Relaxed surfaces of SiTe9Li7Cu3Na4 (C2221)

Miller indices refer to the conventional cell with roughly a = 57.3 Å, b = 6.3 Å, c = 6.2 Å. A slab's termination, or an adsorbate's site, needn't be the most stable one. Unless it was free, the lattice is the bulk crystal's, which may come from another functional.

A (100) slab (6 Cu, 14 Li, 8 Na, 2 Si and 18 Te atoms), relaxed in r2SCAN with the first 28 atoms held:
48
Lattice="6.2967 0 0 0 6.3851 0 0 0 41.418" pbc="T T F"
Li 0 0 12.792
Li 0 3.193 12.955
Li 3.148 3.193 12.974
Li 3.148 0 13.077
Te 4.865 1.552 14.571
Te 1.432 4.833 14.571
Si 0 0 15.939
Te 1.574 1.561 17.173
Te 4.723 4.824 17.173
Si 3.148 0 18.407
Te 4.58 1.552 19.775
Te 1.717 4.833 19.775
Li 0 0 21.269
Li 0 3.193 21.372
Li 3.148 3.193 21.391
Li 3.148 0 21.554
Te 1.525 1.627 23.049
Te 4.772 4.758 23.049
Li 3.148 3.193 24.55
Li 0 0 24.558
Cu 3.148 0 24.608
Cu 0 3.193 24.66
Te 4.707 1.585 26.148
Te 1.59 4.8 26.148
Na 1.569 1.6 26.936
Na 4.728 4.786 26.936
Na 4.718 1.593 29.324
Na 1.579 4.793 29.324
Na 1.579 1.599 7.537
Na 4.718 4.786 7.537
Te 4.736 1.585 8.165
Te 1.56 4.801 8.165
Cu 0 0 9.728
Cu 3.148 3.193 9.688
Li 3.148 0 9.796
Li 0 3.193 9.801
Te 1.623 1.629 11.298
Te 4.673 4.757 11.298
Te 1.573 1.597 30.103
Te 4.724 4.788 30.103
Cu 0 0 31.664
Li 3.148 0 31.656
Li 0 3.193 31.658
Cu 3.148 3.193 31.664
Te 4.722 1.596 33.255
Te 1.575 4.789 33.255
Na 1.574 1.597 33.866
Na 4.723 4.789 33.866

A (510) slab (12 Cu, 28 Li, 16 Na, 4 Si and 36 Te atoms), relaxed in r2SCAN with the first 40 atoms held:
96
Lattice="6.2967 0 0 0 33.0907 0 0 0 25.7169" pbc="T T F"
Te 1.576 2.856 10.817
Li 3.148 12.769 10.824
Li 0 26.005 10.824
Li 3.148 25.988 10.833
Cu 0 12.672 10.877
Na 4.727 2.171 11.188
Te 1.574 21.523 11.429
Te 4.673 28.212 11.395
Cu 0 4.994 11.46
Li 3.148 4.995 11.46
Te 4.772 14.838 11.471
Na 4.718 7.814 11.726
Li 0 17.182 12.038
Te 1.572 7.135 12.106
Li 3.148 30.319 12.092
Cu 0 30.363 12.068
Li 3.148 16.932 12.175
Na 1.579 0.083 12.346
Te 4.58 19.24 12.677
Te 4.738 32.476 12.714
Te 1.59 12.144 13.003
Te 1.432 25.381 13.04
Na 4.728 11.446 13.37
Li 0 27.688 13.541
Te 4.721 4.395 13.611
Li 0 14.301 13.625
Cu 3.148 14.257 13.649
Li 3.148 27.438 13.679
Na 1.57 3.715 13.991
Te 1.624 29.782 14.246
Li 0 6.534 14.257
Cu 3.148 6.535 14.257
Te 1.525 16.408 14.322
Te 4.723 23.097 14.288
Na 1.579 9.358 14.528
Cu 3.148 31.948 14.84
Te 4.724 8.673 14.9
Li 0 18.632 14.884
Li 3.148 18.615 14.893
Li 0 31.852 14.893
Te 1 22.141 7.195
Te 1.644 9.232 7.469
Na 4.721 8.556 7.731
Te 4.592 1.401 8.033
Li 0.181 24.623 7.965
Li 0.112 11.363 8.128
Na 1.522 0.708 8.335
Cu 2.764 11.23 8.605
Li 6.129 3.463 8.718
Te 4.613 19.986 8.74
Te 1.728 26.7 8.695
Te 1.547 13.507 8.778
Li 3.011 22.319 8.919
Na 1.643 6.556 8.971
Cu 3.468 3.442 9.109
Li 3.434 15.491 9.114
Li 0.073 28.69 9.235
Te 4.772 5.685 9.29
Si 6.267 21.824 9.412
Na 4.581 31.851 9.595
Te 1.729 17.578 9.899
Cu 2.618 28.711 9.926
Te 1.436 30.983 9.919
Te 4.889 23.822 10.081
Te 4.729 10.635 10.232
Na 1.483 9.832 10.651
Si 3.072 19.57 10.707
Li 1.393 14.86 11.173
Li 4.541 29.76 14.544
Si 6.22 25.05 15.01
Na 4.632 1.697 15.066
Te 1.581 0.895 15.485
Te 1.74 20.799 15.636
Te 4.584 13.637 15.798
Cu 5.767 15.909 15.791
Te 4.877 27.042 15.817
Na 1.432 12.769 16.122
Si 3.119 22.796 16.304
Te 1.624 5.845 16.427
Li 3.221 15.93 16.481
Cu 0.32 8.088 16.608
Li 0.286 29.129 16.603
Na 4.791 4.973 16.746
Li 6.159 22.301 16.798
Te 4.695 31.113 16.939
Li 2.98 8.067 16.999
Te 4.877 17.92 17.022
Te 1.464 24.634 16.976
Cu 5.913 0.299 17.112
Na 4.67 10.822 17.382
Li 3.26 0.167 17.588
Te 1.444 10.129 17.683
Li 3.329 19.997 17.752
Na 1.573 2.973 17.986
Te 4.792 2.297 18.248
Te 4.148 22.479 18.522

A (710) slab (18 Cu, 42 Li, 24 Na, 6 Si and 54 Te atoms), relaxed in r2SCAN with the first 68 atoms held:
144
Lattice="6.2967 0 0 0 36.6008 0 0 0 30.5689" pbc="T T F"
Na 1.57 16.448 11.661
Te 4.724 21.487 11.801
Te 4.707 26.562 11.906
Li 3.148 28.81 12.203
Cu 0 28.722 12.271
Na 1.569 25.947 12.399
Te 1.432 5.012 12.467
Te 4.772 30.954 12.527
Li 0 7.368 12.609
Li 0 33.357 12.729
Li 3.148 7.142 12.784
Li 3.148 33.131 12.903
Te 1.624 9.545 12.985
Te 4.58 35.488 13.046
Na 4.717 14.553 13.113
Cu 3.148 11.777 13.241
Li 0 11.69 13.309
Te 1.559 13.937 13.606
Te 1.576 19.013 13.712
Na 4.718 24.052 13.852
Te 4.723 2.946 14.048
Cu 0 21.224 14.02
Li 3.148 21.225 14.02
Na 4.727 18.393 14.183
Te 1.572 23.438 14.331
Si 0 4.876 14.531
Te 1.59 28.526 14.453
Li 0 30.752 14.737
Cu 3.148 30.713 14.768
Te 4.865 6.907 14.925
Na 4.728 27.892 14.922
Te 1.525 32.941 15.104
Li 0 9.189 15.237
Li 3.148 9.174 15.249
Li 0 35.225 15.32
Li 3.148 35.21 15.332
Te 4.673 11.457 15.465
Te 1.717 0.891 15.644
Na 1.579 16.506 15.647
Li 3.148 13.646 15.832
Cu 0 13.686 15.801
Si 3.148 2.922 16.038
Te 4.738 15.873 16.116
Te 4.721 20.96 16.238
Na 1.579 26.005 16.386
Te 1.574 4.852 16.521
Li 0 23.173 16.549
Cu 3.148 23.174 16.548
Na 1.57 20.347 16.717
Te 4.724 25.386 16.857
Te 4.707 30.461 16.963
Cu 0 32.621 17.327
Li 3.148 32.708 17.26
Te 1.432 8.91 17.523
Na 1.569 29.846 17.456
Te 4.772 34.853 17.584
Li 0 11.267 17.666
Li 0 0.655 17.785
Li 3.148 11.041 17.84
Li 3.148 0.429 17.96
Te 1.624 13.444 18.042
Te 4.58 2.786 18.102
Na 4.717 18.451 18.17
Cu 3.148 15.676 18.298
Li 0 15.588 18.366
Te 1.559 17.836 18.663
Te 1.576 22.911 18.768
Na 4.718 27.95 18.908
Te 1.042 0.771 6.954
Li 0.386 3.41 7.392
Te 1.862 5.622 7.889
Li 0.161 7.63 8.196
Na 4.585 10.486 8.269
Te 1.439 10.045 8.541
Li 3.073 1.202 8.644
Te 1.411 15.219 8.671
Cu 2.661 7.816 8.899
Te 4.662 35.44 8.946
Li 2.902 17.369 8.968
Na 4.77 20.116 8.992
Si 6.294 0.801 9.18
Na 4.665 14.664 9.202
Te 1.609 19.688 9.195
Cu 0.326 17.439 9.401
Te 1.656 24.79 9.373
Te 4.976 2.915 9.515
Li 0.107 26.978 9.717
Na 4.718 24.166 9.885
Li 0.163 5.216 10.029
Li 3.26 5.156 10.106
Te 1.53 29.208 10.065
Li 3.453 31.177 10.084
Cu 2.774 26.948 10.17
Te 4.741 7.576 10.377
Na 1.516 12.7 10.449
Te 1.756 33.342 10.539
Cu 0.024 9.822 10.791
Li 3.095 9.768 10.8
Si 3.137 35.417 10.971
Te 4.694 12.001 11.067
Te 4.669 17.203 11.109
Te 1.596 0.834 11.195
Na 1.593 22.286 11.198
Li 0.101 19.354 11.494
Cu 3.044 19.363 11.488
Li 1.398 30.922 12.22
Li 4.547 13.476 18.349
Li 3.249 25.044 19.075
Cu 6.192 25.035 19.081
Te 4.744 6.963 19.374
Na 4.742 22.113 19.371
Te 1.521 27.195 19.46
Te 1.546 32.397 19.502
Si 6.286 8.981 19.598
Cu 3.172 34.576 19.778
Li 6.243 34.63 19.769
Te 4.905 11.056 20.03
Na 4.664 31.698 20.119
Te 1.593 0.221 20.192
Cu 5.923 17.45 20.399
Li 0.112 2.641 20.463
Li 3.311 2.581 20.54
Li 0.304 13.221 20.485
Te 4.678 15.19 20.504
Na 1.57 20.232 20.684
Li 3.255 17.42 20.851
Te 1.827 4.882 21.054
Te 4.804 19.608 21.196
Cu 3.474 26.959 21.168
Si 3.146 6.997 21.388
Te 4.757 24.71 21.374
Na 1.517 29.734 21.367
Te 1.513 8.959 21.623
Na 1.622 24.282 21.577
Li 6.05 27.029 21.601
Cu 5.809 36.583 21.67
Li 6.221 6.596 21.925
Te 4.559 29.179 21.898
Te 4.588 34.354 22.028
Na 1.437 33.912 22.3
Li 3.309 0.167 22.373
Te 5.011 2.175 22.68
Li 3.534 4.388 23.177
Te 4.19 7.027 23.614

A (910) slab (18 Cu, 42 Li, 24 Na, 6 Si and 54 Te atoms), relaxed in r2SCAN with the first 48 atoms held:
144
Lattice="6.2967 0 0 0 40.8139 0 0 0 27.192" pbc="T T F"
Na 4.718 33.663 11.945
Li 0 4.118 12.018
Li 3.148 4.104 12.031
Te 1.59 38.177 11.987
Li 0 40.422 11.993
Cu 3.148 40.386 12.028
Te 1.525 1.825 12.086
Te 1.717 6.407 12.058
Si 3.148 8.472 12.197
Te 1.574 10.447 12.437
Na 4.717 24.146 12.389
Te 1.576 28.646 12.43
Cu 0 30.878 12.463
Li 3.148 30.879 12.462
Te 1.572 33.113 12.496
Na 4.728 37.607 12.531
Li 0 16.954 12.779
Te 1.432 14.598 12.929
Te 1.624 19.161 12.882
Li 0 21.329 12.938
Cu 3.148 21.408 12.86
Li 3.148 16.752 12.98
Te 1.559 23.596 12.954
Na 4.727 28.089 12.975
Li 0 6.439 14.212
Na 1.579 35.916 14.217
Te 4.707 40.408 14.238
Cu 0 1.783 14.332
Li 3.148 1.861 14.254
Te 4.772 4.029 14.31
Te 4.58 8.592 14.263
Li 3.148 6.236 14.413
Na 1.579 26.398 14.661
Te 4.721 30.891 14.696
Li 0 33.126 14.73
Cu 3.148 33.126 14.729
Te 4.723 12.744 14.755
Te 4.724 35.359 14.762
Na 1.569 39.859 14.803
Si 0 14.719 14.995
Te 4.865 16.783 15.134
Te 4.673 21.366 15.106
Li 0 19.086 15.161
Li 3.148 19.073 15.174
Cu 0 23.618 15.164
Li 3.148 23.583 15.199
Te 4.738 25.828 15.205
Na 1.57 30.342 15.247
Te 1.773 5.974 7.347
Te 1.701 33.861 7.42
Li 3.538 40.319 7.382
Li 0.184 36.096 7.472
Te 1.632 38.338 7.533
Te 1.847 1.741 7.56
Na 4.788 29.189 7.621
Te 1.439 24.306 7.948
Te 1.626 28.798 7.88
Te 1.604 14.897 7.984
Li 2.92 26.476 7.985
Na 4.764 33.331 7.979
Cu 2.828 36.079 7.981
Si 2.735 4.018 8.099
Na 4.569 19.705 8.052
Te 1.123 10.03 8.174
Li 0.307 12.563 8.326
Li 0.072 16.974 8.331
Te 1.449 19.284 8.385
Cu 0.363 26.591 8.419
Na 4.688 23.832 8.52
Cu 2.609 17.045 8.957
Li 3.78 14.513 9.352
Na 1.618 31.593 9.52
Li 1.513 40.28 9.544
Li 6.263 1.919 9.574
Te 4.689 4.11 9.63
Te 4.802 35.946 9.715
Cu 0.11 38.038 9.711
Li 3.233 38.088 9.717
Te 4.815 40.323 9.803
Li 3.077 10.698 9.895
Li 3.316 1.77 9.973
Na 1.52 22.04 10.017
Te 4.69 26.577 10.108
Te 4.644 8.355 10.161
Li 0.106 28.76 10.197
Cu 3.066 28.766 10.189
Te 4.745 30.952 10.217
Na 1.541 35.254 10.333
Si 0.026 10.278 10.364
Li 0.325 14.738 10.464
Te 4.686 16.957 10.484
Cu 0.012 19.194 10.626
Te 5.024 12.434 10.674
Li 3.076 19.184 10.67
Te 4.698 21.414 10.685
Na 1.625 25.816 10.827
Na 4.774 38.189 16.365
Te 1.549 1.777 16.507
Li 6.224 4.007 16.522
Te 1.875 10.757 16.518
Cu 3.161 3.996 16.566
Te 1.537 6.233 16.708
Li 3.473 8.452 16.728
Si 3.174 12.913 16.828
Na 4.689 28.751 16.859
Te 1.496 14.835 17.031
Te 1.597 33.052 16.975
Li 3.254 35.245 16.995
Cu 6.215 35.238 17.003
Te 1.541 37.427 17.084
Na 4.669 1.151 17.175
Li 0.168 21.42 17.219
Li 6.225 12.492 17.297
Te 1.666 23.682 17.389
Li 0.084 25.916 17.475
Cu 3.259 25.967 17.481
Te 1.654 28.059 17.477
Te 1.541 19.08 17.562
Li 3.115 21.272 17.618
Li 4.661 23.724 17.648
Na 4.766 32.411 17.672
Li 0.632 8.677 17.84
Cu 5.757 6.146 18.235
Na 1.54 40.173 18.672
Te 4.597 3.906 18.807
Cu 3.511 37.414 18.773
Li 3.221 6.217 18.861
Li 3.455 10.627 18.866
Te 4.271 13.16 19.018
Na 1.421 3.486 19.14
Si 5.883 19.172 19.093
Te 4.752 8.293 19.208
Cu 5.976 27.926 19.211
Na 1.616 30.674 19.213
Li 6.068 37.529 19.207
Te 4.587 39.699 19.244
Te 4.774 35.206 19.312
Te 4.996 21.45 19.632
Na 1.639 34.815 19.571
Te 4.781 25.667 19.659
Li 3.332 27.908 19.72
Te 4.921 17.217 19.845
Li 0.39 23.685 19.81
Te 4.849 30.144 19.772
